Relaxed structures: P3121 Te(10-10) on Immm CsS(011)

6 cells of Te(10-10) on 5 of CsS(011), with [0001] along [01-1]; the film is strained by −3.2% and −4.3% in the plane and +5.7% along its normal. The learned potential PET-MAD placed the film on the substrate, for up to three pairs of terminations. DFT then relaxed up to 6 Å on each side of the interface, with the rest of the substrate held and the rest of the film rigid, and the same atoms of each slab alone.

The interface (Cs40S40Te108), relaxed in r2SCAN+rVV10:
188
Lattice="0 11.5195 0 -12.8294 -5.7597 0 0 0 60.48" pbc="T T F"
Cs -7.702 -3.21 7.695
Cs -10.268 2.55 7.695
Cs -5.136 2.55 7.695
Cs -0.004 2.55 7.695
Cs -2.57 8.31 7.695
S -7.705 0.301 8.197
S -2.573 0.301 8.197
S -10.271 6.061 8.197
S -5.139 6.061 8.197
S -0.007 6.061 8.197
S -10.27 -4.126 9.844
S -7.705 1.634 9.844
S -2.573 1.634 9.844
S -5.139 7.394 9.844
S -0.007 7.394 9.844
Cs -10.271 -0.65 10.346
Cs -5.139 -0.65 10.346
Cs -7.705 5.11 10.346
Cs -2.573 5.11 10.346
Cs -0.007 10.87 10.346
Cs -10.264 -4.29 13.341
Cs -7.698 1.47 13.341
Cs -2.566 1.47 13.341
Cs -5.132 7.229 13.341
Cs 0 7.229 13.341
S -10.264 -0.814 13.861
S -5.132 -0.815 13.861
S -7.698 4.945 13.861
S -2.566 4.945 13.861
S 0 10.705 13.861
S -10.264 0.526 15.485
S -5.132 0.525 15.485
S 0 0.525 15.485
S -7.698 6.285 15.485
S -2.566 6.285 15.485
Cs -7.698 -1.759 16.005
Cs -10.264 4.001 16.005
Cs -5.132 4.001 16.005
Cs 0 4.001 16.005
Cs -2.566 9.761 16.005
Cs -10.264 0.375 18.996
Cs -5.132 0.375 18.996
Cs 0 0.375 18.996
Cs -7.698 6.135 18.996
Cs -2.566 6.135 18.996
S -7.698 -1.909 19.516
S -10.264 3.851 19.516
S -5.132 3.851 19.516
S 0 3.851 19.516
S -2.566 9.611 19.516
S -7.698 -0.569 21.14
S -2.566 -0.569 21.14
S -10.264 5.191 21.14
S -5.132 5.191 21.14
S 0 5.191 21.14
Cs -10.264 -2.853 21.659
Cs -7.698 2.907 21.659
Cs -2.566 2.907 21.659
Cs -5.132 8.667 21.659
Cs 0 8.667 21.659
Cs -12.795 -0.781 24.683
Cs -7.67 -0.767 24.662
Cs -2.576 -0.785 24.66
Cs -10.286 4.965 24.669
Cs -5.123 4.964 24.68
S -10.2 -3.087 25.172
S -7.726 2.689 25.166
S -2.522 2.674 25.166
S -5.133 8.42 25.201
S -0.053 8.418 25.214
S -10.186 -1.726 26.785
S -5.12 -1.72 26.797
S -7.727 4.038 26.783
S -2.522 4.011 26.793
S -0.056 9.805 26.801
Cs -12.742 -4.003 27.283
Cs -5.12 1.814 27.314
Cs -10.3 1.814 27.397
Cs -7.666 7.472 27.368
Cs -2.619 7.489 27.399
Te -1.23 10.546 29.71
Te -5.596 -1.037 29.809
Te -9.759 4.893 29.821
Te -9.896 -1.048 29.885
Te -1.309 4.759 29.856
Te -5.554 4.859 29.891
Te -12.306 2.83 30.854
Te -8.023 2.825 30.861
Te -3.773 2.8 30.906
Te -3.784 8.595 30.947
Te -12.37 -2.985 30.97
Te -8.089 -2.946 31.012
Te -1.413 0.823 31.913
Te -9.874 0.919 31.937
Te -5.649 0.883 31.921
Te -1.287 6.674 31.939
Te -9.938 6.631 32.021
Te -5.594 6.677 32.027
Te -12.071 -1.135 34.021
Te -7.805 -1.131 34.023
Te -3.537 -1.14 34.031
Te -12.089 4.611 34.025
Te -7.791 4.612 34.015
Te -3.505 4.617 34.018
Te -10.31 -3.125 35.076
Te -10.31 2.635 35.076
Te -6.033 2.635 35.076
Te -1.757 2.635 35.076
Te -6.033 8.394 35.076
Te -1.757 8.394 35.076
Te -12.092 -5.054 36.14
Te -12.092 0.706 36.14
Te -7.815 0.706 36.14
Te -3.539 0.706 36.14
Te -7.815 6.466 36.14
Te -3.539 6.466 36.14
Te -9.966 -1.197 38.109
Te -5.689 -1.197 38.109
Te -9.966 4.563 38.109
Te -5.689 4.563 38.109
Te -1.413 4.563 38.109
Te -1.413 10.323 38.109
Te -12.448 -3.125 39.165
Te -8.171 -3.125 39.165
Te -12.448 2.635 39.165
Te -8.171 2.635 39.165
Te -3.895 2.635 39.165
Te -3.895 8.394 39.165
Te -9.954 0.706 40.229
Te -5.677 0.706 40.229
Te -1.401 0.706 40.229
Te -9.954 6.466 40.229
Te -5.677 6.466 40.229
Te -1.401 6.466 40.229
Te -12.104 -1.197 42.198
Te -7.828 -1.197 42.198
Te -3.551 -1.197 42.198
Te -12.104 4.563 42.198
Te -7.828 4.563 42.198
Te -3.551 4.563 42.198
Te -10.31 -3.125 43.255
Te -10.31 2.635 43.255
Te -6.033 2.635 43.255
Te -1.757 2.635 43.255
Te -6.033 8.394 43.255
Te -1.757 8.394 43.255
Te -12.092 -5.054 44.318
Te -12.092 0.706 44.318
Te -7.815 0.706 44.318
Te -3.539 0.706 44.318
Te -7.815 6.466 44.318
Te -3.539 6.466 44.318
Te -9.966 -1.197 46.287
Te -5.689 -1.197 46.287
Te -9.966 4.563 46.287
Te -5.689 4.563 46.287
Te -1.413 4.563 46.287
Te -1.413 10.323 46.287
Te -12.448 -3.125 47.344
Te -8.171 -3.125 47.344
Te -12.448 2.635 47.344
Te -8.171 2.635 47.344
Te -3.895 2.635 47.344
Te -3.895 8.394 47.344
Te -9.93 0.652 48.415
Te -5.654 0.651 48.415
Te -1.377 0.652 48.415
Te -9.93 6.411 48.415
Te -5.654 6.411 48.415
Te -1.377 6.411 48.415
Te -12.031 -1.506 50.502
Te -7.754 -1.506 50.502
Te -3.478 -1.505 50.502
Te -12.031 4.254 50.502
Te -7.754 4.254 50.502
Te -3.478 4.254 50.502
Te -10.22 -3.45 51.631
Te -10.22 2.309 51.631
Te -5.944 2.309 51.631
Te -1.667 2.309 51.631
Te -5.944 8.069 51.631
Te -1.667 8.069 51.631
Te -11.991 0.335 52.62
Te -7.714 0.335 52.62
Te -3.438 0.335 52.62
Te -11.991 6.095 52.62
Te -7.714 6.095 52.62
Te -3.438 6.095 52.62

The strained slab of P3121 Te(10-10) alone (Te108), relaxed in r2SCAN+rVV10:
108
Lattice="0 11.5195 0 -12.8294 -5.7597 0 0 0 35.84" pbc="T T F"
Te -9.913 -0.944 6.572
Te -5.636 -0.944 6.572
Te -9.912 4.815 6.572
Te -5.636 4.815 6.572
Te -1.359 4.816 6.572
Te -1.359 10.575 6.572
Te -12.432 -2.924 7.58
Te -8.155 -2.923 7.58
Te -12.432 2.836 7.58
Te -8.155 2.835 7.58
Te -3.879 2.835 7.58
Te -3.879 8.596 7.58
Te -9.95 0.893 8.654
Te -5.673 0.893 8.654
Te -1.396 0.893 8.654
Te -9.949 6.653 8.654
Te -5.673 6.653 8.654
Te -1.397 6.653 8.654
Te -12.124 -1.22 10.725
Te -7.847 -1.22 10.725
Te -3.571 -1.22 10.725
Te -12.124 4.54 10.725
Te -7.847 4.54 10.725
Te -3.571 4.54 10.725
Te -10.367 -3.212 11.786
Te -10.367 2.547 11.786
Te -6.09 2.548 11.786
Te -1.814 2.548 11.786
Te -6.09 8.307 11.786
Te -1.814 8.307 11.786
Te -12.149 -5.141 12.85
Te -12.149 0.619 12.85
Te -7.872 0.619 12.85
Te -3.596 0.619 12.85
Te -7.872 6.379 12.85
Te -3.596 6.379 12.85
Te -10.023 -1.284 14.819
Te -5.746 -1.284 14.819
Te -10.023 4.476 14.819
Te -5.746 4.476 14.819
Te -1.47 4.476 14.819
Te -1.47 10.236 14.819
Te -12.505 -3.212 15.875
Te -8.228 -3.212 15.875
Te -12.505 2.548 15.875
Te -8.228 2.547 15.875
Te -3.952 2.547 15.875
Te -3.952 8.307 15.875
Te -10.011 0.619 16.939
Te -5.734 0.619 16.939
Te -1.457 0.619 16.939
Te -10.01 6.379 16.939
Te -5.734 6.379 16.939
Te -1.457 6.379 16.939
Te -12.161 -1.284 18.908
Te -7.884 -1.284 18.908
Te -3.608 -1.284 18.908
Te -12.161 4.476 18.908
Te -7.884 4.476 18.908
Te -3.608 4.476 18.908
Te -10.367 -3.212 19.965
Te -10.367 2.547 19.965
Te -6.09 2.548 19.965
Te -1.814 2.548 19.965
Te -6.09 8.307 19.965
Te -1.814 8.307 19.965
Te -12.149 -5.141 21.028
Te -12.149 0.619 21.028
Te -7.872 0.619 21.028
Te -3.596 0.619 21.028
Te -7.872 6.379 21.028
Te -3.596 6.379 21.028
Te -10.023 -1.284 22.997
Te -5.746 -1.284 22.997
Te -10.023 4.476 22.997
Te -5.746 4.476 22.997
Te -1.47 4.476 22.997
Te -1.47 10.236 22.997
Te -12.505 -3.212 24.054
Te -8.228 -3.212 24.054
Te -12.505 2.548 24.054
Te -8.228 2.547 24.054
Te -3.952 2.547 24.054
Te -3.952 8.307 24.054
Te -9.987 0.564 25.125
Te -5.71 0.564 25.125
Te -1.434 0.564 25.125
Te -9.987 6.324 25.125
Te -5.71 6.324 25.125
Te -1.434 6.324 25.125
Te -12.088 -1.593 27.212
Te -7.811 -1.593 27.212
Te -12.088 4.167 27.212
Te -7.811 4.167 27.212
Te -3.534 4.167 27.212
Te -3.534 9.927 27.212
Te -10.277 -3.538 28.341
Te -10.277 2.222 28.341
Te -6.001 2.222 28.341
Te -1.724 2.222 28.341
Te -6.001 7.982 28.341
Te -1.724 7.982 28.341
Te -12.048 0.248 29.33
Te -7.771 0.248 29.33
Te -3.495 0.248 29.33
Te -12.048 6.008 29.33
Te -7.771 6.008 29.33
Te -3.495 6.008 29.33
